Relaxed structures from a DFT study of the Σ5 (740)/(810)[001] asymmetric tilt grain boundary in diamond-cubic Si

They can include metastable forms and reference structures, such as a clean host or a free molecule. Learned potentials proposed many of the starting structures, and made any amorphous part.

One form of the boundary (Si210), relaxed in r2SCAN:
210
Lattice="5.4442 0 0 2.7221 21.9464 0 1.5528 -10.3416 35.6964" pbc="T T T"
Si 2.042 14.943 0.064
Si 3.398 0.933 0.237
Si 4.768 8.873 0.406
Si 3.414 16.8 0.549
Si 2.039 2.8 0.722
Si 6.13 10.721 0.941
Si 7.499 18.636 1.124
Si 3.394 4.637 1.313
Si 4.76 12.572 1.447
Si 3.406 20.504 1.618
Si 2.035 6.497 1.805
Si 6.119 14.435 1.92
Si 4.755 0.42 2.086
Si 3.406 8.367 2.253
Si 4.766 16.304 2.414
Si 0.658 2.291 2.55
Si 2.054 10.21 2.813
Si 6.146 18.133 2.989
Si 4.758 4.124 3.18
Si 3.413 12.062 3.313
Si 4.788 19.992 3.464
Si 6.111 5.994 3.669
Si 2.028 13.914 3.775
Si 3.405 -0.072 3.949
Si 4.78 7.899 4.095
Si 3.377 15.78 4.24
Si 2.007 1.801 4.385
Si 6.156 9.714 4.705
Si 7.485 17.608 4.875
Si 3.38 3.602 5.041
Si 4.779 11.564 5.176
Si 3.45 19.433 5.321
Si 2.05 5.486 5.514
Si 4.848 -0.654 5.728
Si 6.121 13.456 5.653
Si 3.41 7.373 5.902
Si 4.73 15.344 6.086
Si 0.681 1.226 6.225
Si 2.019 9.154 6.629
Si 6.093 17.162 6.757
Si 4.283 2.54 6.964
Si 3.431 11 7.032
Si 4.784 19.083 7.247
Si 7.567 12.875 7.431
Si 3.494 -0.989 7.588
Si 6.524 5.402 7.661
Si 2.48 1.125 7.78
Si 4.709 6.984 7.787
Si 3.402 14.759 7.922
Si 6.022 8.765 8.559
Si 5.478 3.578 8.687
Si 7.008 16.082 8.66
Si 4.768 10.715 8.965
Si 2.873 6.169 9.06
Si 6.212 12.567 9.296
Si 3.753 19.027 9.382
Si 5.2 14.679 9.48
Si 4.669 -1.297 9.587
Si 1.463 2.004 9.733
Si 4.136 4.648 10.258
Si 6.981 7.541 10.401
Si 8.182 17.151 10.377
Si 2.826 -2.223 10.778
Si 5.579 0.444 10.926
Si 3.736 10.605 11.08
Si 7.379 12.221 11.292
Si 2.785 3.118 11.358
Si 4.163 15.551 11.423
Si 5.558 5.978 11.599
Si 2.788 8.668 12.028
Si 6.824 18.177 11.961
Si 1.496 -0.972 12.242
Si 4.189 1.61 12.482
Si 5.548 11.271 12.478
Si 2.86 13.958 12.617
Si 6.883 4.403 12.811
Si 5.503 16.618 13.06
Si 4.187 7.116 13.156
Si 5.543 -2.539 13.373
Si 6.85 9.707 13.624
Si 2.846 0.164 13.761
Si 4.223 12.537 13.937
Si 5.532 2.862 13.991
Si 6.91 15.102 14.177
Si 2.822 5.567 14.331
Si 1.442 -4.089 14.552
Si 5.509 8.203 14.778
Si 4.191 -1.378 14.911
Si 2.818 10.969 15.053
Si 1.458 1.371 15.224
Si 4.177 4.042 15.528
Si 5.567 13.665 15.469
Si 8.25 16.323 15.708
Si 6.907 6.696 15.906
Si 2.818 -2.905 16.068
Si 4.162 9.44 16.254
Si 5.547 -0.173 16.403
Si 6.912 12.117 16.611
Si 2.823 2.543 16.739
Si 4.179 14.854 16.95
Si 5.537 5.193 17.088
Si 4.177 -4.436 17.232
Si 2.807 7.91 17.42
Si 1.453 -1.707 17.578
Si 5.54 10.595 17.781
Si 4.179 1.01 17.915
Si 8.266 13.312 18.119
Si 6.912 3.695 18.276
Si 5.542 16.041 18.464
Si 4.182 6.412 18.608
Si 5.54 -3.25 18.746
Si 6.896 9.062 18.957
Si 2.807 -0.512 19.086
Si 4.172 11.778 19.293
Si 5.557 2.165 19.442
Si 6.902 14.51 19.629
Si 2.812 4.909 19.79
Si 1.47 -4.719 19.989
Si 4.152 -2.06 20.227
Si 5.542 7.562 20.169
Si 8.261 10.234 20.472
Si 6.901 0.636 20.643
Si 5.528 12.983 20.786
Si 4.21 3.401 20.919
Si 8.277 15.694 21.144
Si 6.897 6.038 21.366
Si 2.809 -3.497 21.519
Si 4.187 8.743 21.705
Si 5.496 -0.932 21.759
Si 6.873 11.44 21.935
Si 2.869 1.898 22.073
Si 4.176 14.144 22.324
Si 5.533 4.489 22.54
Si 4.216 -5.013 22.636
Si 2.836 7.202 22.885
Si 6.859 -2.353 23.08
Si 4.171 0.334 23.219
Si 5.53 9.995 23.215
Si 8.223 12.577 23.455
Si 2.895 -6.572 23.735
Si 6.932 2.937 23.668
Si 4.161 5.626 24.097
Si 5.556 -3.946 24.273
Si 6.934 8.487 24.339
Si 2.341 -0.616 24.404
Si 5.983 1 24.616
Si 4.141 11.161 24.771
Si 6.893 13.828 24.919
Si 1.537 -5.546 25.319
Si 2.739 4.064 25.295
Si 5.583 6.957 25.438
Si 8.256 9.601 25.964
Si 5.05 12.902 26.11
Si 4.519 -3.074 26.216
Si 5.967 -7.423 26.314
Si 3.507 -0.962 26.4
Si 6.846 5.435 26.636
Si 4.952 0.89 26.732
Si 2.711 -4.478 27.037
Si 4.242 8.027 27.01
Si 3.698 2.84 27.138
Si 6.317 -3.154 27.775
Si 5.01 4.621 27.909
Si 7.239 10.48 27.916
Si 3.195 6.203 28.035
Si 6.226 12.594 28.109
Si 2.153 -1.27 28.266
Si 4.936 -7.478 28.45
Si 6.288 0.605 28.665
Si 5.436 9.065 28.732
Si 3.626 -5.557 28.939
Si 7.7 2.451 29.067
Si 9.038 10.379 29.471
Si 4.989 -3.739 29.61
Si 6.309 4.232 29.794
Si 3.598 -1.851 30.044
Si 4.871 12.259 29.969
Si 7.669 6.119 30.182
Si 6.269 -7.828 30.376
Si 4.94 0.041 30.52
Si 6.339 8.003 30.656
Si 2.234 -6.003 30.822
Si 3.563 1.891 30.992
Si 7.712 9.804 31.312
Si 6.342 -4.175 31.457
Si 4.939 3.706 31.602
Si 6.314 11.677 31.748
Si 7.691 -2.309 31.921
Si 3.608 5.611 32.028
Si 4.932 -8.387 32.232
Si 6.306 -0.458 32.383
Si 4.961 7.481 32.516
Si 3.574 -6.528 32.708
Si 7.666 1.395 32.884
Si 9.061 9.314 33.146
Si 4.953 -4.699 33.283
Si 6.313 3.238 33.444
Si 4.965 11.185 33.611
Si 3.6 -2.83 33.777
Si 7.684 5.108 33.892
Si 6.314 -8.899 34.079
Si 4.959 -0.967 34.25
Si 6.325 6.968 34.383
Si 2.22 -7.031 34.572
Si 3.589 0.884 34.755
Si 7.681 8.805 34.975
Si 6.306 -5.196 35.147
Si 4.951 2.732 35.29
Si 6.321 10.672 35.46
Si 7.677 -3.338 35.633
